Relaxed structures from a DFT study of interstitial H at the 90° Shockley partial in Si (Fd-3m)

They can include metastable forms and reference structures, such as a clean host or a free molecule. Learned potentials proposed many of the starting structures, and made any amorphous part.

The defect in the dipole's cell (HSi576, charge +1), relaxed in r2SCAN:
577
Lattice="18.8602 -18.9094 0.0129 21.0645 18.9094 -0.0214 0 0 15.3992" pbc="T T T"
Si 19.642 -16.149 0.017
Si 21.83 -15.348 0.019
Si 15.075 -12.991 0.01
Si 21.738 -12.991 0.013
Si 17.296 -12.199 0.015
Si 23.923 -12.163 0.013
Si 10.551 -9.856 0.012
Si 17.263 -9.834 0.011
Si 23.897 -9.822 0.009
Si 19.488 -9.051 0.011
Si 19.517 -6.691 0.012
Si 26.124 -6.704 0.001
Si 8.259 -5.882 0.008
Si 15.071 -5.894 0.005
Si 21.745 -5.903 0.009
Si 28.338 -5.943 0.022
Si 28.379 -3.599 0.021
Si 15.167 -3.528 0.005
Si 21.848 -3.544 0.011
Si 3.681 -2.757 0.019
Si 17.441 -2.755 0.006
Si 24.083 -2.756 0.001
Si 17.739 -0.406 0.016
Si 1.084 0.397 0.031
Si 19.979 0.399 0
Si 20.258 2.748 0.008
Si 34.027 2.713 -0.002
Si 7.34 2.79 0.001
Si 13.744 2.894 0.018
Si 22.508 3.545 0.006
Si 29.318 3.471 0.001
Si 15.953 3.606 0.008
Si 36.235 3.555 -0.001
Si 16.015 5.941 0.011
Si 22.616 5.904 0.005
Si 29.359 5.861 0.005
Si 18.225 6.71 0.005
Si 24.86 6.68 0.006
Si 31.613 6.654 -0.01
Si 24.892 9.047 0.003
Si 11.643 9.06 -0.007
Si 18.248 9.056 0.007
Si 13.848 9.825 0.028
Si 20.456 9.849 -0.001
Si 27.127 9.83 0.012
Si 20.423 12.205 -0.003
Si 27.103 12.206 0
Si 16.021 12.94 -0.009
Si 22.631 12.995 -0.005
Si 22.538 15.354 -0.007
Si 18.108 16.134 -0.012
Si 30.593 -2.875 0.138
Si 3.35 -0.398 0.081
Si 7.63 0.428 0.071
Si 13.827 12.159 0.06
Si 13.349 0.613 0.264
Si 31.186 -0.637 0.575
Si 11.135 0.616 1.255
Si 33.35 -0.599 1.665
Si 11.719 -3.423 1.806
Si 10.578 2.867 1.76
Si 16.327 -16.144 1.939
Si 18.527 -15.343 1.943
Si 18.424 -12.987 1.937
Si 25.024 -12.96 1.923
Si 13.904 -12.247 1.934
Si 20.631 -12.198 1.936
Si 13.895 -9.856 1.928
Si 20.597 -9.842 1.933
Si 27.186 -9.821 1.908
Si 16.135 -9.059 1.938
Si 29.404 -9.099 1.928
Si 9.432 -9.038 1.94
Si 22.805 -9.044 1.935
Si 29.398 -6.778 1.935
Si 16.166 -6.684 1.941
Si 22.831 -6.694 1.933
Si 9.435 -6.634 1.929
Si 18.413 -5.906 1.938
Si 25.048 -5.915 1.927
Si 11.687 -5.822 1.868
Si 25.132 -3.562 1.929
Si 4.834 -3.534 1.948
Si 18.516 -3.543 1.942
Si 33.757 -2.89 1.927
Si 20.767 -2.752 1.932
Si 14.056 -2.7 1.909
Si 27.574 -0.452 1.887
Si 21.047 -0.401 1.919
Si 23.322 0.391 1.871
Si 37.71 0.405 1.915
Si 23.618 2.741 1.92
Si 4.076 2.76 1.933
Si 16.966 2.756 1.938
Si 32.758 3.405 1.912
Si 19.192 3.547 1.934
Si 25.911 3.493 1.914
Si 6.227 3.607 1.905
Si 12.712 3.729 1.922
Si 32.726 5.818 1.914
Si 19.297 5.902 1.93
Si 25.988 5.871 1.921
Si 12.735 6.036 1.932
Si 14.949 6.738 1.936
Si 21.52 6.698 1.928
Si 8.342 6.766 1.863
Si 28.267 9.033 1.936
Si 14.954 9.066 1.947
Si 21.555 9.058 1.927
Si 17.153 9.847 1.93
Si 23.78 9.847 1.925
Si 17.118 12.19 1.928
Si 23.756 12.211 1.923
Si 19.31 12.988 1.923
Si 25.979 13.009 1.925
Si 19.212 15.338 1.915
Si 21.397 16.143 1.916
Si 21.082 18.502 1.926
Si 31.59 -6.011 2.025
Si 27.357 -2.811 1.953
Si 7.058 -2.706 1.956
Si 14.529 -0.372 2.01
Si 4.481 0.414 2
Si 16.747 0.402 1.962
Si 29.741 0.455 1.979
Si 30.395 2.733 1.983
Si 28.249 6.632 1.956
Si 31.585 -3.682 2.073
Si 6.793 -0.339 2.107
Si 11.234 -0.341 3.462
H 30.124 0.222 3.58
Si 34.251 0.343 3.686
Si 9.468 3.682 3.695
Si 26.087 -9.075 3.841
Si 12.777 -9.03 3.845
Si 12.792 -6.63 3.824
Si 10.659 -2.648 3.753
Si 24.303 -0.409 3.831
Si 36.567 -0.417 3.784
Si 1.104 0.405 3.845
Si 26.528 0.378 3.791
Si 33.986 2.709 3.825
Si 13.685 2.782 3.828
Si 22.521 3.542 3.845
Si 36.213 3.535 3.832
Si 22.628 5.905 3.847
Si 9.45 6.007 3.765
Si 24.874 6.685 3.843
Si 24.91 9.061 3.844
Si 20.414 12.194 3.848
Si 27.147 12.254 3.845
Si 22.621 12.985 3.845
Si 22.52 15.341 3.84
Si 18.11 16.146 3.838
Si 19.648 -16.146 3.868
Si 21.834 -15.342 3.869
Si 15.065 -13.008 3.856
Si 21.734 -12.992 3.862
Si 17.29 -12.212 3.86
Si 23.926 -12.196 3.858
Si 10.548 -9.867 3.861
Si 23.888 -9.854 3.856
Si 17.262 -9.848 3.858
Si 19.488 -9.061 3.858
Si 19.519 -6.701 3.857
Si 26.087 -6.748 3.853
Si 28.303 -6.052 3.859
Si 15.054 -5.869 3.864
Si 21.744 -5.907 3.857
Si 8.322 -5.802 3.863
Si 28.315 -3.745 3.873
Si 21.845 -3.551 3.853
Si 34.819 -3.613 3.88
Si 15.126 -3.492 3.87
Si 8.311 -3.387 3.853
Si 3.655 -2.766 3.863
Si 24.073 -2.763 3.851
Si 17.42 -2.742 3.868
Si 3.336 -0.406 3.869
Si 17.721 -0.393 3.923
Si 13.431 0.425 3.902
Si 19.993 0.397 3.874
Si 20.271 2.748 3.855
Si 26.986 2.706 3.877
Si 7.295 2.892 3.856
Si 15.901 3.554 3.858
Si 29.361 5.822 3.909
Si 15.992 5.906 3.86
Si 31.611 6.637 3.851
Si 18.207 6.688 3.853
Si 11.642 6.771 3.853
Si 18.237 9.038 3.851
Si 11.638 9.091 3.861
Si 13.855 9.815 3.879
Si 20.445 9.838 3.852
Si 27.15 9.861 3.853
Si 13.842 12.139 3.913
Si 16.02 12.954 3.862
Si 30.46 -2.91 4.022
Si 29.322 3.416 3.97
Si 7.704 0.602 4.123
Si 29.874 -0.776 4.86
Si 9.908 0.607 5.124
Si 27.618 -0.636 5.589
Si 10.445 2.851 5.628
Si 11.709 -3.434 5.739
Si 33.425 -0.441 5.722
Si 37.698 0.396 5.703
Si 8.356 6.745 5.715
Si 21.104 18.509 5.741
Si 16.3 -16.155 5.784
Si 18.509 -15.356 5.79
Si 18.413 -12.998 5.788
Si 25.022 -12.946 5.796
Si 13.941 -12.206 5.782
Si 20.622 -12.21 5.788
Si 20.584 -9.855 5.786
Si 13.914 -9.83 5.769
Si 27.192 -9.832 5.762
Si 22.792 -9.065 5.781
Si 29.398 -9.071 5.797
Si 9.43 -9.046 5.787
Si 16.15 -9.048 5.781
Si 16.179 -6.681 5.778
Si 22.809 -6.72 5.784
Si 29.394 -6.749 5.807
Si 9.434 -6.645 5.784
Si 25.019 -5.957 5.78
Si 31.599 -6.012 5.849
Si 18.424 -5.906 5.781
Si 11.681 -5.831 5.762
Si 4.819 -3.551 5.779
Si 25.066 -3.624 5.786
Si 18.529 -3.547 5.78
Si 27.276 -2.929 5.786
Si 20.78 -2.752 5.781
Si 33.707 -2.801 5.786
Si 7.027 -2.708 5.769
Si 14.017 -2.695 5.818
Si 21.062 -0.403 5.79
Si 4.319 0.408 5.82
Si 16.588 0.408 5.846
Si 23.301 0.404 5.774
Si 16.954 2.75 5.785
Si 4.08 2.772 5.782
Si 23.597 2.754 5.78
Si 19.188 3.54 5.777
Si 25.87 3.53 5.783
Si 32.861 3.509 5.784
Si 6.236 3.629 5.8
Si 12.658 3.583 5.755
Si 12.703 5.928 5.763
Si 19.295 5.899 5.777
Si 25.972 5.896 5.778
Si 32.783 5.883 5.773
Si 14.915 6.695 5.785
Si 21.522 6.689 5.773
Si 28.229 6.663 5.805
Si 14.937 9.035 5.8
Si 21.555 9.049 5.773
Si 28.259 9.05 5.783
Si 17.144 9.815 5.776
Si 23.78 9.834 5.771
Si 17.122 12.157 5.773
Si 23.751 12.199 5.767
Si 19.306 12.987 5.771
Si 25.972 12.994 5.768
Si 19.217 15.344 5.765
Si 21.405 16.146 5.765
Si 31.582 -3.688 5.909
Si 6.527 -0.374 5.882
Si 14.265 -0.334 5.947
Si 30.635 2.678 5.887
Si 31.275 0.391 6.278
Si 9.814 -0.373 7.309
Si 10.408 -2.681 7.596
Si 26.735 0.342 7.585
Si 34.526 0.369 7.609
Si 9.465 3.674 7.588
Si 9.441 5.997 7.642
Si 19.642 -16.149 7.716
Si 21.83 -15.348 7.717
Si 15.072 -12.995 7.712
Si 21.738 -12.991 7.713
Si 17.294 -12.201 7.715
Si 23.923 -12.163 7.712
Si 10.549 -9.862 7.714
Si 17.261 -9.837 7.712
Si 23.897 -9.822 7.709
Si 12.785 -9.051 7.696
Si 19.487 -9.053 7.711
Si 26.105 -9.043 7.688
Si 12.814 -6.665 7.674
Si 19.515 -6.693 7.712
Si 26.125 -6.703 7.705
Si 8.259 -5.882 7.708
Si 15.07 -5.895 7.705
Si 21.743 -5.905 7.711
Si 28.339 -5.94 7.729
Si 28.384 -3.595 7.744
Si 34.813 -3.639 7.686
Si 8.185 -3.509 7.697
Si 15.167 -3.529 7.704
Si 21.843 -3.546 7.712
Si 3.68 -2.757 7.718
Si 17.441 -2.756 7.705
Si 24.077 -2.757 7.709
Si 17.738 -0.406 7.713
Si 24.426 -0.413 7.654
Si 36.734 -0.413 7.663
Si 1.085 0.397 7.727
Si 19.977 0.399 7.696
Si 20.258 2.748 7.706
Si 27.017 2.699 7.671
Si 34.019 2.704 7.712
Si 7.34 2.79 7.701
Si 13.744 2.894 7.717
Si 29.326 3.432 7.743
Si 22.508 3.545 7.706
Si 15.953 3.605 7.707
Si 36.229 3.55 7.702
Si 29.362 5.831 7.717
Si 16.015 5.94 7.709
Si 22.616 5.903 7.703
Si 31.609 6.645 7.697
Si 11.646 6.737 7.684
Si 18.225 6.71 7.703
Si 24.86 6.679 7.706
Si 24.892 9.046 7.701
Si 11.643 9.059 7.692
Si 18.248 9.056 7.705
Si 13.849 9.821 7.726
Si 20.456 9.849 7.698
Si 27.128 9.828 7.71
Si 20.423 12.204 7.695
Si 27.103 12.205 7.698
Si 16.023 12.936 7.69
Si 22.631 12.995 7.693
Si 22.538 15.353 7.691
Si 18.108 16.132 7.688
Si 3.35 -0.398 7.778
Si 7.63 0.427 7.771
Si 13.829 12.153 7.762
Si 30.598 -2.854 7.867
Si 13.349 0.613 7.963
Si 31.16 -0.622 8.425
Si 11.135 0.616 8.954
Si 33.369 -0.613 9.381
Si 11.719 -3.423 9.505
Si 10.578 2.867 9.46
Si 16.329 -16.145 9.638
Si 18.529 -15.343 9.641
Si 18.425 -12.987 9.637
Si 25.024 -12.961 9.623
Si 13.899 -12.253 9.635
Si 20.631 -12.198 9.636
Si 13.893 -9.86 9.628
Si 20.597 -9.842 9.633
Si 27.186 -9.823 9.609
Si 16.133 -9.062 9.638
Si 29.404 -9.102 9.628
Si 9.431 -9.038 9.639
Si 22.805 -9.044 9.635
Si 29.401 -6.783 9.637
Si 16.165 -6.685 9.641
Si 22.831 -6.694 9.634
Si 9.435 -6.634 9.628
Si 18.411 -5.908 9.638
Si 25.046 -5.914 9.629
Si 11.687 -5.822 9.567
Si 25.134 -3.562 9.632
Si 4.834 -3.534 9.646
Si 18.513 -3.544 9.642
Si 33.756 -2.906 9.633
Si 20.763 -2.752 9.634
Si 14.057 -2.7 9.608
Si 21.036 -0.4 9.619
Si 27.606 -0.436 9.601
Si 23.303 0.393 9.576
Si 37.719 0.405 9.612
Si 23.615 2.741 9.621
Si 4.076 2.76 9.632
Si 16.966 2.756 9.637
Si 32.735 3.387 9.626
Si 19.192 3.547 9.633
Si 25.908 3.495 9.619
Si 6.227 3.606 9.604
Si 12.712 3.729 9.622
Si 32.722 5.803 9.617
Si 19.296 5.902 9.629
Si 25.986 5.871 9.621
Si 12.735 6.035 9.632
Si 14.95 6.737 9.635
Si 21.52 6.698 9.627
Si 8.342 6.764 9.563
Si 28.267 9.032 9.634
Si 14.955 9.063 9.646
Si 21.555 9.058 9.626
Si 17.154 9.845 9.63
Si 23.779 9.847 9.624
Si 17.12 12.187 9.628
Si 23.755 12.212 9.622
Si 19.311 12.987 9.622
Si 25.978 13.01 9.623
Si 19.215 15.337 9.613
Si 21.399 16.142 9.614
Si 21.088 18.501 9.624
Si 31.593 -6.019 9.723
Si 27.35 -2.792 9.665
Si 7.057 -2.705 9.655
Si 14.53 -0.372 9.709
Si 4.479 0.414 9.699
Si 16.747 0.402 9.662
Si 30.385 2.648 9.726
Si 28.248 6.633 9.655
Si 31.582 -3.695 9.794
Si 6.792 -0.339 9.806
Si 29.798 0.346 10.035
Si 11.235 -0.341 11.162
Si 34.281 0.344 11.379
Si 9.468 3.682 11.395
Si 26.088 -9.074 11.54
Si 12.777 -9.028 11.544
Si 12.792 -6.629 11.523
Si 10.659 -2.648 11.453
Si 24.29 -0.407 11.529
Si 36.585 -0.418 11.484
Si 1.105 0.405 11.545
Si 26.508 0.372 11.488
Si 33.995 2.708 11.521
Si 13.685 2.783 11.528
Si 22.518 3.543 11.545
Si 36.217 3.536 11.532
Si 22.626 5.907 11.547
Si 9.45 6.006 11.464
Si 31.609 6.639 11.549
Si 24.872 6.687 11.542
Si 24.909 9.063 11.544
Si 27.148 9.865 11.548
Si 20.414 12.193 11.548
Si 27.146 12.256 11.543
Si 22.621 12.985 11.545
Si 22.52 15.341 11.54
Si 18.114 16.144 11.537
Si 19.65 -16.146 11.567
Si 21.835 -15.342 11.569
Si 15.068 -13.007 11.555
Si 21.735 -12.992 11.561
Si 17.291 -12.211 11.559
Si 23.927 -12.196 11.557
Si 10.548 -9.866 11.559
Si 23.889 -9.853 11.556
Si 17.263 -9.847 11.557
Si 19.488 -9.06 11.558
Si 19.519 -6.701 11.557
Si 26.09 -6.747 11.552
Si 28.305 -6.046 11.556
Si 15.054 -5.868 11.563
Si 21.743 -5.906 11.557
Si 8.322 -5.801 11.561
Si 28.329 -3.74 11.566
Si 21.844 -3.551 11.554
Si 34.826 -3.619 11.581
Si 15.126 -3.492 11.57
Si 8.31 -3.387 11.553
Si 3.656 -2.767 11.563
Si 24.069 -2.76 11.551
Si 17.419 -2.742 11.568
Si 3.336 -0.406 11.569
Si 17.719 -0.393 11.624
Si 13.431 0.426 11.602
Si 19.989 0.398 11.576
Si 20.269 2.749 11.556
Si 26.984 2.7 11.576
Si 7.295 2.892 11.556
Si 15.902 3.554 11.558
Si 29.356 5.829 11.609
Si 15.993 5.906 11.56
Si 18.208 6.688 11.553
Si 11.642 6.769 11.553
Si 18.238 9.038 11.551
Si 11.639 9.088 11.56
Si 13.857 9.811 11.578
Si 20.445 9.838 11.552
Si 13.845 12.132 11.61
Si 16.023 12.949 11.564
Si 30.462 -2.875 11.722
Si 29.32 3.431 11.667
Si 7.704 0.602 11.823
Si 29.902 -0.625 12.225
Si 9.907 0.607 12.823
Si 27.693 -0.619 13.229
Si 10.445 2.85 13.328
Si 11.709 -3.432 13.438
Si 33.438 -0.433 13.402
Si 37.704 0.397 13.406
Si 8.356 6.745 13.414
Si 21.108 18.509 13.443
Si 16.306 -16.153 13.481
Si 18.512 -15.355 13.49
Si 18.415 -12.996 13.488
Si 25.023 -12.946 13.496
Si 13.945 -12.201 13.479
Si 20.623 -12.208 13.487
Si 20.587 -9.852 13.486
Si 13.917 -9.826 13.467
Si 27.193 -9.832 13.46
Si 22.794 -9.062 13.48
Si 29.399 -9.071 13.495
Si 9.429 -9.042 13.485
Si 16.152 -9.045 13.48
Si 16.18 -6.679 13.477
Si 22.814 -6.716 13.483
Si 29.398 -6.749 13.501
Si 9.434 -6.642 13.483
Si 31.603 -6.011 13.541
Si 18.425 -5.905 13.481
Si 25.024 -5.948 13.476
Si 11.681 -5.829 13.461
Si 4.819 -3.551 13.479
Si 25.083 -3.613 13.478
Si 18.53 -3.546 13.48
Si 27.291 -2.901 13.466
Si 20.779 -2.751 13.481
Si 33.709 -2.798 13.48
Si 7.027 -2.708 13.47
Si 14.017 -2.694 13.518
Si 21.06 -0.402 13.493
Si 4.319 0.407 13.521
Si 16.588 0.408 13.548
Si 23.298 0.406 13.472
Si 4.08 2.772 13.482
Si 16.953 2.75 13.486
Si 23.595 2.755 13.479
Si 19.188 3.54 13.478
Si 25.867 3.533 13.475
Si 32.867 3.519 13.475
Si 6.236 3.629 13.5
Si 12.658 3.583 13.455
Si 12.703 5.927 13.463
Si 19.294 5.899 13.478
Si 25.97 5.899 13.477
Si 32.788 5.891 13.467
Si 14.915 6.695 13.486
Si 21.522 6.689 13.474
Si 28.222 6.68 13.495
Si 14.937 9.035 13.501
Si 21.555 9.05 13.474
Si 28.256 9.061 13.48
Si 17.145 9.814 13.478
Si 23.78 9.835 13.472
Si 17.123 12.155 13.475
Si 23.751 12.2 13.468
Si 19.307 12.986 13.472
Si 25.972 12.994 13.468
Si 19.219 15.343 13.465
Si 21.406 16.146 13.466
Si 31.586 -3.69 13.585
Si 6.527 -0.374 13.583
Si 14.265 -0.333 13.648
Si 30.643 2.693 13.569
Si 31.254 0.386 13.818
Si 9.814 -0.373 15.009
Si 26.763 0.339 15.232
Si 10.408 -2.681 15.296
Si 24.442 -0.413 15.341
Si 34.522 0.377 15.298
Si 9.465 3.675 15.287
Si 9.441 5.997 15.342
Si 12.787 -9.047 15.394
Si 26.105 -9.043 15.386
Si 12.815 -6.663 15.373
Si 34.812 -3.634 15.381
Si 8.185 -3.509 15.397
Si 36.73 -0.411 15.362
Si 27.018 2.702 15.361
Si 11.646 6.738 15.384
